Relaxed structures from a DFT study of Mo substituting for Al at the Σ3 (112)[1-10] symmetric tilt grain boundary in CsCl-type RuAl

They can include metastable forms and reference structures, such as a clean host or a free molecule. Learned potentials proposed many of the starting structures, and made any amorphous part.

A periodic cell (Al63MoRu64), relaxed in r2SCAN:
128
Lattice="11.9321 0 0 0 11.9321 0 0 0 11.9321" pbc="T T T"
Ru 5.969 5.969 0
Ru 8.945 5.968 0.001
Ru 5.968 8.946 0.001
Ru 8.945 8.947 0.001
Mo 1.49 1.491 1.492
Al 4.494 1.492 1.492
Al 7.457 1.491 1.492
Al 10.42 1.491 1.493
Al 1.491 4.49 1.493
Al 4.484 4.483 1.491
Al 7.457 4.471 1.492
Al 10.43 4.483 1.493
Al 1.49 7.457 1.492
Al 4.471 7.457 1.492
Al 7.457 7.457 1.492
Al 10.443 7.457 1.492
Al 1.49 10.423 1.493
Al 4.484 10.431 1.491
Al 7.456 10.444 1.492
Al 10.43 10.432 1.493
Ru 2.989 2.986 2.991
Ru 5.96 2.985 2.986
Ru 8.953 2.985 2.987
Ru 11.926 2.987 2.991
Ru 2.985 5.96 2.986
Ru 5.968 5.968 2.983
Ru 8.945 5.969 2.983
Ru 11.929 5.959 2.986
Ru 5.968 8.947 2.983
Ru 8.945 8.946 2.983
Ru 2.985 8.955 2.986
Ru 11.929 8.955 2.986
Ru 2.988 11.928 2.989
Ru 5.959 11.93 2.987
Ru 8.954 11.93 2.987
Ru 11.926 11.928 2.992
Al 1.491 1.492 4.495
Al 4.485 1.492 4.487
Al 7.456 1.491 4.473
Al 10.429 1.492 4.486
Al 1.491 4.484 4.485
Al 4.49 4.491 4.492
Al 7.457 4.475 4.476
Al 10.423 4.491 4.491
Al 1.49 7.457 4.472
Al 4.475 7.457 4.475
Al 7.456 7.457 4.474
Al 10.44 7.457 4.475
Al 1.491 10.431 4.485
Al 4.49 10.424 4.492
Al 7.456 10.44 4.476
Al 10.422 10.423 4.491
Ru 5.968 -0.001 5.97
Ru 8.945 -0.001 5.97
Ru 2.985 2.986 5.962
Ru 5.968 2.983 5.97
Ru 8.945 2.983 5.97
Ru 11.928 2.986 5.961
Ru -0.001 5.969 5.969
Ru 2.982 5.969 5.969
Ru 5.969 5.971 5.971
Ru 8.944 5.971 5.97
Ru -0.001 8.946 5.969
Ru 2.982 8.945 5.969
Ru 5.969 8.944 5.971
Ru 8.944 8.944 5.97
Ru 2.985 11.929 5.962
Ru 11.929 11.929 5.961
Al 1.491 1.491 7.458
Al 4.471 1.491 7.458
Al 7.457 1.491 7.458
Al 10.443 1.491 7.458
Al 1.49 4.472 7.458
Al 4.475 4.476 7.459
Al 7.457 4.475 7.458
Al 10.439 4.476 7.458
Al 1.491 7.457 7.458
Al 4.473 7.457 7.458
Al 7.456 7.457 7.458
Al 10.44 7.457 7.458
Al 1.491 10.443 7.458
Al 4.474 10.439 7.458
Al 7.457 10.44 7.458
Al 10.439 10.439 7.458
Ru 5.968 0 8.947
Ru 8.945 0 8.946
Ru 5.968 2.983 8.947
Ru 8.945 2.983 8.946
Ru -0.001 5.97 8.948
Ru 2.982 5.969 8.947
Ru 5.969 5.971 8.946
Ru 8.944 5.971 8.946
Ru -0.001 8.946 8.947
Ru 2.982 8.946 8.947
Ru 5.969 8.944 8.946
Ru 8.944 8.944 8.945
Ru 2.985 2.986 8.955
Ru 11.928 2.986 8.954
Ru 2.985 11.929 8.956
Ru 11.928 11.929 8.955
Al 1.49 1.492 10.419
Al 4.485 1.491 10.43
Al 7.457 1.491 10.443
Al 10.428 1.491 10.43
Al 1.491 4.484 10.431
Al 4.491 4.491 10.425
Al 7.457 4.475 10.44
Al 10.423 4.491 10.424
Al 1.491 7.458 10.445
Al 4.474 7.458 10.442
Al 7.457 7.458 10.442
Al 10.439 7.458 10.442
Al 1.49 10.43 10.431
Al 4.491 10.424 10.425
Al 7.457 10.44 10.44
Al 10.422 10.423 10.424
Ru 2.987 2.986 11.925
Ru 5.96 2.985 11.93
Ru 8.954 2.985 11.93
Ru 11.926 2.987 11.927
Ru 2.984 5.96 11.931
Ru 11.929 5.959 11.931
Ru 2.984 8.956 11.931
Ru 11.929 8.956 11.931
Ru 2.987 11.929 11.926
Ru 5.96 11.93 11.93
Ru 8.954 11.93 11.93
Ru 11.925 11.929 11.925

A periodic cell (Al87MoRu88), relaxed in r2SCAN with the first 24 atoms held:
176
Lattice="8.4373 5.1668 0 -8.4373 5.1668 0 0 0 27.0687" pbc="T T T"
Al 1.055 0.953 0
Ru -3.164 3.517 0
Ru 1.055 3.517 0
Ru 5.273 3.517 0
Al -3.164 6.119 0
Al 1.055 6.119 0
Al 5.273 6.119 0
Ru 1.055 8.684 0
Ru -5.273 5.135 1.256
Ru -1.054 5.135 1.256
Ru 3.164 5.135 1.256
Ru 7.382 5.135 1.256
Al -1.054 2.572 1.362
Al 3.164 2.572 1.362
Al -1.055 7.739 1.362
Al 3.164 7.739 1.362
Al -1.054 2.572 25.707
Al 3.164 2.572 25.707
Al -1.055 7.739 25.707
Al 3.164 7.739 25.707
Ru -5.273 5.135 25.813
Ru -1.054 5.135 25.813
Ru 3.164 5.135 25.813
Ru 7.382 5.135 25.813
Ru 1.053 1.679 2.455
Al -3.165 4.267 2.514
Al 1.052 4.268 2.515
Al 5.272 4.267 2.515
Ru -3.166 6.846 2.454
Ru 1.054 6.846 2.454
Ru 5.272 6.845 2.455
Al 1.053 9.434 2.515
Al -1.057 0.875 3.744
Ru -5.274 3.453 3.735
Ru -1.057 3.452 3.735
Ru 3.162 3.453 3.735
Al -5.275 6.042 3.743
Al -1.056 6.04 3.736
Al 3.162 6.042 3.743
Ru -1.057 8.62 3.734
Al -3.166 2.57 4.918
Al 1.053 2.57 4.917
Ru -7.383 5.162 4.927
Ru -3.165 5.162 4.926
Ru 1.053 5.162 4.926
Ru 5.272 5.162 4.927
Al -3.167 7.738 4.917
Al 1.054 7.738 4.917
Ru -1.056 1.738 6.165
Al -5.272 4.324 6.165
Al -1.055 4.32 6.165
Al 3.161 4.324 6.165
Ru -5.275 6.905 6.166
Ru -1.056 6.9 6.152
Ru 3.163 6.906 6.165
Al -1.056 9.487 6.163
Al 1.053 0.849 7.362
Ru -3.165 3.433 7.361
Ru 1.056 3.433 7.361
Ru 5.269 3.434 7.357
Al -3.164 6.016 7.359
Al 1.053 6.016 7.359
Al 5.273 6.016 7.361
Ru 1.059 8.601 7.358
Al -1.054 2.597 8.609
Al 3.166 2.6 8.612
Ru -5.272 5.175 8.596
Ru -1.055 5.169 8.595
Ru 3.161 5.176 8.596
Ru 7.382 5.17 8.593
Al -1.054 7.753 8.568
Al 3.163 7.766 8.612
Ru 1.055 1.72 9.794
Al -3.161 4.297 9.785
Al 1.053 4.297 9.785
Al 5.274 4.299 9.78
Ru -3.155 6.89 9.791
Ru 1.046 6.889 9.791
Ru 5.274 6.886 9.794
Al 1.054 9.466 9.781
Al -1.054 0.892 11.003
Al -1.054 6.043 11.011
Al -5.263 6.084 11.007
Al 3.155 6.083 11.007
Ru -1.056 8.625 11.042
Ru -5.275 3.502 11.074
Ru -1.054 3.484 11.084
Ru 3.166 3.503 11.074
Al -3.17 2.605 12.17
Al 1.061 2.606 12.17
Ru -7.408 5.203 12.244
Ru 5.298 5.202 12.245
Al -3.18 7.767 12.174
Al 1.068 7.768 12.174
Ru -3.169 5.209 12.271
Ru 1.058 5.209 12.271
Ru -1.054 1.649 13.534
Al -5.297 4.23 13.533
Al 3.184 4.23 13.534
Al -1.057 4.254 13.533
Ru -5.302 6.811 13.534
Ru 3.189 6.811 13.533
Ru -1.057 6.893 13.533
Mo -1.054 9.417 13.533
Ru -7.41 5.207 14.821
Ru -3.171 5.212 14.796
Ru 1.056 5.213 14.795
Ru 5.298 5.205 14.821
Al -3.17 2.608 14.896
Al 1.062 2.609 14.897
Al -3.179 7.77 14.892
Al 1.069 7.772 14.892
Ru -5.275 3.504 15.992
Ru -1.054 3.487 15.982
Ru 3.166 3.505 15.992
Ru -1.055 8.627 16.025
Al -1.055 0.894 16.065
Al -1.056 6.046 16.057
Al -5.264 6.086 16.062
Al 3.154 6.086 16.061
Ru 1.054 1.723 17.273
Al -3.16 4.3 17.282
Al 1.054 4.3 17.282
Al 5.275 4.302 17.287
Ru -3.155 6.892 17.275
Ru 1.045 6.892 17.275
Ru 5.273 6.89 17.273
Al 1.055 9.469 17.286
Al -1.055 2.6 18.458
Al 3.164 2.602 18.456
Ru -5.271 5.177 18.471
Ru -1.054 5.172 18.472
Ru 3.163 5.178 18.471
Ru 7.383 5.172 18.474
Al -1.056 7.755 18.499
Al 3.161 7.769 18.456
Al 1.055 0.851 19.706
Ru -3.166 3.434 19.706
Ru 1.054 3.434 19.706
Ru 5.267 3.435 19.71
Al -3.163 6.017 19.709
Al 1.054 6.018 19.709
Al 5.274 6.018 19.707
Ru 1.057 8.602 19.709
Ru -1.054 1.739 20.904
Al -5.273 4.326 20.903
Al -1.057 4.321 20.903
Al 3.159 4.326 20.903
Ru -5.274 6.907 20.903
Ru -1.055 6.901 20.916
Ru 3.165 6.907 20.903
Al -1.057 9.488 20.905
Ru -7.384 5.162 22.141
Ru -3.166 5.162 22.142
Ru 1.052 5.162 22.142
Ru 5.27 5.162 22.141
Al -3.164 2.571 22.151
Al 1.054 2.571 22.151
Al -3.166 7.738 22.152
Al 1.055 7.738 22.151
Al -1.058 0.875 23.325
Ru -5.274 3.453 23.334
Ru -1.055 3.452 23.334
Ru 3.163 3.453 23.334
Al -5.276 6.042 23.325
Al -1.058 6.04 23.332
Al 3.16 6.042 23.325
Ru -1.056 8.619 23.334
Ru 1.053 1.678 24.615
Al -3.164 4.267 24.554
Al 1.054 4.267 24.554
Al 5.273 4.267 24.554
Ru -3.167 6.845 24.615
Ru 1.054 6.846 24.616
Ru 5.272 6.845 24.614
Al 1.054 9.434 24.553

A periodic cell (Al87MoRu88), relaxed in r2SCAN with the first 24 atoms held:
176
Lattice="8.4373 5.1668 0 -8.4373 5.1668 0 0 0 27.0687" pbc="T T T"
Al 1.055 0.953 0
Ru -3.164 3.517 0
Ru 1.055 3.517 0
Ru 5.273 3.517 0
Al -3.164 6.119 0
Al 1.055 6.119 0
Al 5.273 6.119 0
Ru 1.055 8.684 0
Ru -5.273 5.135 1.256
Ru -1.054 5.135 1.256
Ru 3.164 5.135 1.256
Ru 7.382 5.135 1.256
Al -1.054 2.572 1.362
Al 3.164 2.572 1.362
Al -1.055 7.739 1.362
Al 3.164 7.739 1.362
Al -1.054 2.572 25.707
Al 3.164 2.572 25.707
Al -1.055 7.739 25.707
Al 3.164 7.739 25.707
Ru -5.273 5.135 25.813
Ru -1.054 5.135 25.813
Ru 3.164 5.135 25.813
Ru 7.382 5.135 25.813
Ru 1.052 1.681 2.454
Al -3.165 4.267 2.509
Al 1.052 4.27 2.515
Al 5.272 4.269 2.517
Ru -3.166 6.848 2.455
Ru 1.054 6.848 2.455
Ru 5.272 6.846 2.456
Al 1.054 9.436 2.515
Al -1.057 0.878 3.744
Ru -5.274 3.456 3.735
Ru -1.057 3.456 3.735
Ru 3.161 3.457 3.736
Al -5.278 6.045 3.741
Al -1.054 6.045 3.741
Al 3.162 6.045 3.744
Ru -1.055 8.623 3.736
Al -3.165 2.572 4.92
Al 1.051 2.573 4.918
Ru -7.384 5.164 4.928
Ru -3.166 5.163 4.915
Ru 1.054 5.164 4.928
Ru 5.272 5.164 4.931
Al -3.166 7.742 4.921
Al 1.056 7.74 4.918
Ru -1.056 1.741 6.168
Al -5.271 4.328 6.166
Al -1.058 4.329 6.166
Al 3.166 4.325 6.17
Ru -5.277 6.909 6.16
Ru -1.054 6.91 6.16
Ru 3.164 6.907 6.169
Al -1.057 9.492 6.171
Al -3.164 6.015 7.326
Al 1.06 0.856 7.365
Ru -3.164 3.437 7.362
Ru 1.047 3.442 7.358
Ru 5.273 3.429 7.377
Al 1.048 6.023 7.364
Al 5.274 6.018 7.364
Ru 1.063 8.608 7.358
Al -1.058 2.609 8.611
Al 3.15 2.609 8.593
Ru -5.25 5.196 8.601
Ru -1.078 5.196 8.601
Ru 3.155 5.178 8.604
Ru 7.391 5.179 8.605
Al -1.04 7.777 8.593
Al 3.168 7.777 8.612
Ru 1.055 1.736 9.797
Al -3.164 4.297 9.786
Al 1.021 4.315 9.767
Al 5.274 4.336 9.774
Ru -3.164 6.916 9.824
Ru 1.054 6.902 9.797
Ru 5.274 6.891 9.799
Al 1.09 9.481 9.767
Al -1.051 0.917 11.011
Al -5.3 6.056 11.021
Al -1.028 6.057 11.022
Al 3.163 6.082 11.011
Ru -5.265 3.498 11.082
Ru -1.062 3.499 11.081
Ru 3.135 3.493 11.064
Ru -1.025 8.662 11.063
Al -3.164 2.602 12.178
Al 1.031 2.586 12.18
Mo -3.164 7.793 12.179
Al 1.077 7.752 12.181
Ru -7.395 5.188 12.271
Ru -3.166 5.2 12.265
Ru 1.068 5.187 12.271
Ru 5.274 5.194 12.257
Ru -1.072 1.656 13.534
Al -5.283 4.237 13.54
Al -1.049 4.238 13.538
Ru 3.178 6.823 13.534
Ru -5.274 6.856 13.53
Ru -1.059 6.858 13.531
Al 3.172 4.245 13.557
Al -1.065 9.413 13.557
Ru -7.395 5.2 14.803
Ru -3.166 5.193 14.797
Ru 1.062 5.2 14.802
Ru 5.271 5.179 14.832
Al -3.163 2.585 14.895
Al 1.043 2.598 14.898
Al -3.164 7.756 14.931
Al 1.066 7.765 14.898
Ru -5.269 3.486 15.99
Ru -1.058 3.486 15.99
Ru 3.153 3.478 16.006
Ru -1.043 8.645 16.006
Al -1.062 0.898 16.053
Al -5.276 6.057 16.05
Al -1.054 6.058 16.051
Al 3.169 6.064 16.053
Ru 1.053 1.71 17.274
Al -3.162 4.288 17.281
Al 1.05 4.289 17.285
Al 5.275 4.287 17.289
Ru -3.165 6.874 17.281
Ru 1.055 6.876 17.273
Ru 5.273 6.88 17.277
Al 1.063 9.456 17.285
Al -1.055 2.596 18.457
Al 3.161 2.594 18.463
Ru -5.271 5.172 18.469
Ru -1.056 5.172 18.47
Ru 3.163 5.17 18.47
Ru 7.384 5.17 18.47
Al -1.054 7.761 18.463
Al 3.162 7.762 18.457
Al 1.055 0.844 19.707
Ru -3.165 3.427 19.705
Ru 1.052 3.428 19.706
Ru 5.271 3.428 19.707
Al -3.164 6.009 19.713
Al 1.054 6.011 19.707
Al 5.273 6.01 19.707
Ru 1.054 8.595 19.706
Ru -1.055 1.734 20.902
Al -5.274 4.319 20.901
Al -1.057 4.319 20.901
Al 3.161 4.319 20.902
Ru -5.274 6.901 20.905
Ru -1.054 6.901 20.904
Ru 3.164 6.901 20.902
Al -1.056 9.486 20.902
Al -3.165 2.566 22.15
Ru -7.384 5.157 22.14
Ru -3.166 5.157 22.142
Ru 1.052 5.157 22.141
Ru 5.271 5.157 22.14
Al 1.053 2.567 22.15
Al -3.165 7.733 22.152
Al 1.055 7.733 22.15
Al -1.057 0.872 23.324
Ru -5.274 3.45 23.333
Ru -1.056 3.449 23.333
Ru 3.163 3.45 23.333
Al -5.276 6.039 23.326
Al -1.058 6.039 23.326
Al 3.161 6.039 23.324
Ru -1.055 8.617 23.333
Ru 1.052 1.676 24.615
Al -3.165 4.265 24.554
Al 1.054 4.265 24.553
Al 5.272 4.265 24.552
Ru -3.166 6.844 24.615
Ru 1.053 6.843 24.614
Ru 5.272 6.843 24.615
Al 1.054 9.432 24.553

A periodic cell (Al87MoRu88), relaxed in r2SCAN with the first 24 atoms held:
176
Lattice="8.4373 5.1668 0 -8.4373 5.1668 0 0 0 27.0687" pbc="T T T"
Al 1.055 0.953 0
Ru -3.164 3.517 0
Ru 1.055 3.517 0
Ru 5.273 3.517 0
Al -3.164 6.119 0
Al 1.055 6.119 0
Al 5.273 6.119 0
Ru 1.055 8.684 0
Ru -5.273 5.135 1.256
Ru -1.054 5.135 1.256
Ru 3.164 5.135 1.256
Ru 7.382 5.135 1.256
Al -1.054 2.572 1.362
Al 3.164 2.572 1.362
Al -1.055 7.739 1.362
Al 3.164 7.739 1.362
Al -1.054 2.572 25.707
Al 3.164 2.572 25.707
Al -1.055 7.739 25.707
Al 3.164 7.739 25.707
Ru -5.273 5.135 25.813
Ru -1.054 5.135 25.813
Ru 3.164 5.135 25.813
Ru 7.382 5.135 25.813
Ru 1.053 1.68 2.454
Al -3.167 4.268 2.514
Al 1.055 4.268 2.514
Al 5.272 4.267 2.516
Ru -3.166 6.846 2.456
Ru 1.054 6.847 2.455
Ru 5.271 6.846 2.454
Al 1.053 9.435 2.516
Al -1.056 0.875 3.743
Ru -5.275 3.454 3.736
Ru -1.056 3.451 3.725
Ru 3.163 3.454 3.736
Al -5.278 6.043 3.744
Al -1.056 6.042 3.742
Al 3.165 6.043 3.744
Ru -1.056 8.62 3.739
Al -3.162 2.573 4.918
Al 1.052 2.573 4.918
Ru -7.384 5.162 4.93
Ru -3.168 5.164 4.923
Ru 1.057 5.164 4.924
Ru 5.274 5.162 4.93
Al -3.164 7.74 4.923
Al 1.054 7.739 4.924
Al -1.055 4.315 6.131
Ru -1.054 1.735 6.164
Al -5.271 4.326 6.171
Al 3.162 4.327 6.17
Ru -5.278 6.909 6.164
Ru -1.055 6.898 6.168
Ru 3.168 6.908 6.164
Al -1.054 9.488 6.172
Al 1.053 0.853 7.367
Ru -3.149 3.445 7.36
Ru 1.042 3.445 7.36
Ru 5.268 3.434 7.373
Al -3.17 6.022 7.35
Al 1.062 6.023 7.351
Al 5.276 6.02 7.366
Ru 1.062 8.601 7.373
Al -1.054 2.589 8.6
Al 3.138 2.615 8.598
Ru -5.267 5.19 8.602
Ru -1.054 5.173 8.586
Ru 3.158 5.191 8.603
Ru 7.383 5.171 8.61
Al -1.053 7.779 8.589
Al 3.193 7.782 8.597
Ru 1.045 1.729 9.802
Al -3.174 4.294 9.784
Al 1.066 4.295 9.786
Al 5.266 4.314 9.788
Ru -3.167 6.899 9.794
Ru 1.06 6.899 9.796
Ru 5.285 6.895 9.802
Al 1.065 9.482 9.789
Al -1.053 0.886 11.025
Mo -1.054 6.041 11.015
Al -5.29 6.074 11.014
Al 3.182 6.074 11.015
Ru -5.273 3.494 11.077
Ru -1.055 3.473 11.074
Ru 3.166 3.494 11.077
Ru -1.053 8.643 11.077
Al -3.172 2.596 12.183
Al 1.062 2.598 12.183
Al -3.178 7.779 12.193
Al 1.07 7.781 12.194
Ru -7.387 5.203 12.277
Ru -3.184 5.207 12.268
Ru 1.073 5.209 12.269
Ru 5.277 5.202 12.277
Ru -1.056 1.673 13.536
Al -1.056 4.242 13.532
Ru -5.272 6.809 13.535
Ru -1.056 6.849 13.538
Ru 3.16 6.808 13.535
Al -1.056 9.412 13.546
Al -5.289 4.21 13.555
Al 3.176 4.21 13.554
Ru -7.388 5.197 14.806
Ru -3.168 5.19 14.806
Ru 1.055 5.189 14.806
Ru 5.275 5.197 14.806
Al -3.167 2.593 14.903
Al 1.059 2.593 14.902
Al -3.154 7.755 14.905
Al 1.047 7.755 14.905
Ru -5.28 3.478 15.999
Ru -1.053 3.489 15.989
Ru 3.172 3.478 15.999
Ru -1.053 8.665 16.006
Al -1.056 0.906 16.056
Al -5.272 6.059 16.055
Al -1.056 6.069 16.053
Al 3.161 6.059 16.054
Ru 1.055 1.713 17.278
Al -3.165 4.289 17.282
Al 1.059 4.29 17.282
Al 5.274 4.29 17.289
Ru -3.164 6.879 17.28
Ru 1.053 6.879 17.28
Ru 5.271 6.88 17.279
Al 1.057 9.457 17.289
Al -1.056 2.599 18.456
Al 3.164 2.595 18.461
Ru -5.272 5.172 18.471
Ru -1.054 5.172 18.467
Ru 3.164 5.172 18.47
Ru 7.383 5.176 18.473
Al -1.056 7.764 18.462
Al 3.161 7.762 18.462
Al 1.056 0.844 19.71
Ru -3.166 3.428 19.705
Ru 1.053 3.428 19.706
Ru 5.272 3.428 19.709
Al -3.163 6.01 19.71
Al 1.055 6.01 19.71
Al 5.273 6.011 19.71
Ru 1.053 8.596 19.709
Ru -1.055 1.736 20.903
Al -5.275 4.32 20.902
Al -1.057 4.32 20.9
Al 3.161 4.32 20.902
Ru -5.273 6.902 20.904
Ru -1.055 6.902 20.904
Ru 3.163 6.902 20.905
Al -1.057 9.487 20.904
Ru -7.384 5.158 22.141
Ru -3.165 5.157 22.141
Ru 1.052 5.157 22.141
Ru 5.271 5.158 22.141
Al -3.165 2.567 22.15
Al 1.055 2.567 22.15
Al -3.164 7.733 22.152
Al 1.054 7.733 22.152
Al -1.058 0.872 23.325
Ru -1.055 3.45 23.332
Ru -5.274 3.451 23.333
Ru 3.163 3.451 23.333
Al -5.276 6.04 23.326
Al -1.058 6.04 23.325
Al 3.16 6.04 23.326
Ru -1.055 8.617 23.334
Ru 1.053 1.677 24.615
Al -3.164 4.265 24.553
Al 1.054 4.265 24.553
Al 5.273 4.265 24.553
Ru -3.165 6.843 24.615
Ru 1.052 6.843 24.615
Ru 5.271 6.844 24.614
Al 1.054 9.432 24.554

A slab (Al87MoRu88, net moment 7.5 μB), relaxed in r2SCAN with the first 24 atoms held:
176
Lattice="8.4373 5.1668 0 -8.4373 5.1668 0 0 0 38.54" pbc="T T F"
Al -1.054 2.571 17.3
Al 3.165 2.571 17.3
Al -1.054 7.738 17.3
Al 3.165 7.738 17.3
Ru -5.272 5.135 17.399
Ru -1.054 5.135 17.399
Ru 3.165 5.136 17.399
Ru 7.383 5.135 17.399
Al 1.055 0.956 18.665
Ru -3.163 3.521 18.657
Ru 1.055 3.522 18.657
Ru 5.274 3.521 18.657
Al -3.163 6.123 18.665
Al 1.055 6.123 18.665
Al 5.274 6.123 18.665
Ru 1.055 8.688 18.657
Ru -5.272 5.139 19.915
Ru -1.054 5.139 19.915
Ru 3.165 5.139 19.915
Ru 7.383 5.139 19.915
Al -1.054 2.576 20.02
Al 3.165 2.576 20.02
Al -1.054 7.743 20.02
Al 3.165 7.743 20.02
Al -3.165 2.477 6.499
Al 1.054 2.477 6.499
Ru -7.38 5.082 6.529
Ru -3.161 5.082 6.528
Ru 1.057 5.082 6.529
Ru 5.276 5.082 6.529
Al -3.165 7.643 6.499
Al 1.054 7.643 6.499
Ru -5.274 3.548 7.521
Ru -1.055 3.548 7.521
Ru 3.163 3.548 7.521
Ru -1.055 8.715 7.521
Al -1.052 0.948 7.648
Al -5.271 6.115 7.648
Al -1.053 6.115 7.648
Al 3.166 6.115 7.648
Ru 1.057 1.722 8.864
Al -3.163 4.295 8.901
Al 1.056 4.295 8.901
Al 5.274 4.294 8.901
Ru -3.162 6.888 8.864
Ru 1.056 6.888 8.864
Ru 5.275 6.888 8.864
Al 1.056 9.461 8.901
Al -1.053 2.615 10.022
Al 3.166 2.615 10.022
Al -1.053 7.782 10.022
Al 3.166 7.782 10.022
Ru -5.272 5.185 10.065
Ru -1.054 5.185 10.065
Ru 3.165 5.185 10.065
Ru 7.383 5.185 10.065
Al 1.056 0.852 11.297
Ru -3.163 3.432 11.286
Ru 1.055 3.433 11.286
Ru 5.274 3.433 11.286
Al -3.163 6.019 11.297
Al 1.056 6.019 11.297
Al 5.275 6.019 11.297
Ru 1.055 8.599 11.286
Ru -1.053 1.729 12.478
Al -5.273 4.315 12.492
Al -1.054 4.315 12.492
Al 3.164 4.315 12.492
Ru -5.272 6.896 12.478
Ru -1.054 6.896 12.478
Ru 3.165 6.896 12.478
Al -1.054 9.482 12.492
Al -3.163 2.566 13.734
Al 1.056 2.566 13.734
Ru -7.383 5.157 13.729
Ru -3.164 5.157 13.729
Ru 1.054 5.157 13.729
Ru 5.273 5.157 13.729
Al -3.163 7.733 13.734
Al 1.056 7.733 13.734
Al -1.056 0.875 14.909
Ru -5.273 3.45 14.921
Ru -1.054 3.45 14.921
Ru 3.165 3.45 14.921
Al -5.275 6.041 14.909
Al -1.056 6.042 14.908
Al 3.162 6.041 14.908
Ru -1.054 8.617 14.921
Al -3.164 4.267 16.141
Al 1.055 4.267 16.141
Al 5.273 4.267 16.141
Al 1.055 9.434 16.141
Ru 1.054 1.681 16.205
Ru -3.165 6.847 16.205
Ru 1.054 6.847 16.205
Ru 5.272 6.847 16.204
Ru 1.053 1.69 21.118
Ru -3.165 6.856 21.119
Ru 1.054 6.856 21.119
Ru 5.273 6.856 21.118
Al -3.165 4.276 21.176
Al 1.055 4.276 21.176
Al 5.273 4.276 21.177
Al 1.055 9.443 21.177
Al -1.056 0.877 22.403
Ru -5.273 3.458 22.396
Ru -1.055 3.455 22.39
Ru 3.164 3.458 22.396
Al -5.277 6.044 22.402
Al -1.056 6.044 22.401
Al 3.164 6.044 22.402
Ru -1.054 8.623 22.397
Al -3.164 2.581 23.592
Al 1.055 2.582 23.591
Ru -7.383 5.17 23.595
Ru -3.166 5.17 23.592
Ru 1.056 5.17 23.592
Ru 5.273 5.169 23.595
Al -3.162 7.749 23.595
Al 1.054 7.75 23.595
Ru -1.053 1.734 24.826
Al -5.272 4.318 24.829
Al -1.054 4.316 24.806
Al 3.163 4.319 24.828
Ru -5.272 6.902 24.825
Ru -1.054 6.896 24.827
Ru 3.165 6.901 24.824
Al -1.053 9.484 24.828
Al 1.056 0.86 26.032
Ru -3.151 3.448 26.048
Ru 1.045 3.447 26.048
Al -3.164 6.027 26.026
Al 1.059 6.027 26.026
Al 5.275 6.028 26.032
Ru 5.272 3.44 26.055
Ru 1.058 8.606 26.056
Al 3.148 2.6 27.246
Al -1.053 7.76 27.239
Al 3.183 7.767 27.245
Al -1.053 2.592 27.257
Ru -5.268 5.179 27.257
Ru -1.053 5.169 27.257
Ru 3.161 5.179 27.258
Ru 7.384 5.173 27.259
Ru 1.049 1.744 28.471
Al -3.177 4.317 28.504
Al 1.072 4.318 28.505
Al 5.266 4.338 28.5
Ru -3.155 6.9 28.478
Ru 1.048 6.901 28.478
Ru 5.281 6.91 28.472
Al 1.066 9.506 28.5
Al -5.294 6.017 29.648
Al 3.187 6.018 29.65
Al -1.054 0.883 29.652
Ru -5.291 3.438 29.683
Ru 3.184 3.438 29.684
Ru -1.054 3.465 29.702
Mo -1.054 6.059 29.739
Ru -1.052 8.655 29.657
Al -3.192 2.639 30.908
Al 1.086 2.641 30.908
Al -3.141 7.827 30.918
Al 1.038 7.827 30.918
Ru -3.215 5.218 30.986
Ru 1.106 5.22 30.987
Ru -7.398 5.253 30.985
Ru 5.287 5.252 30.985
Ru -1.052 1.707 32.014
Ru -5.222 6.793 32.027
Ru 3.119 6.792 32.029
Al -1.055 9.454 32.027
Al -5.336 4.196 32.054
Al 3.225 4.196 32.055
Al -1.054 4.274 32.086
Ru -1.051 6.878 32.064
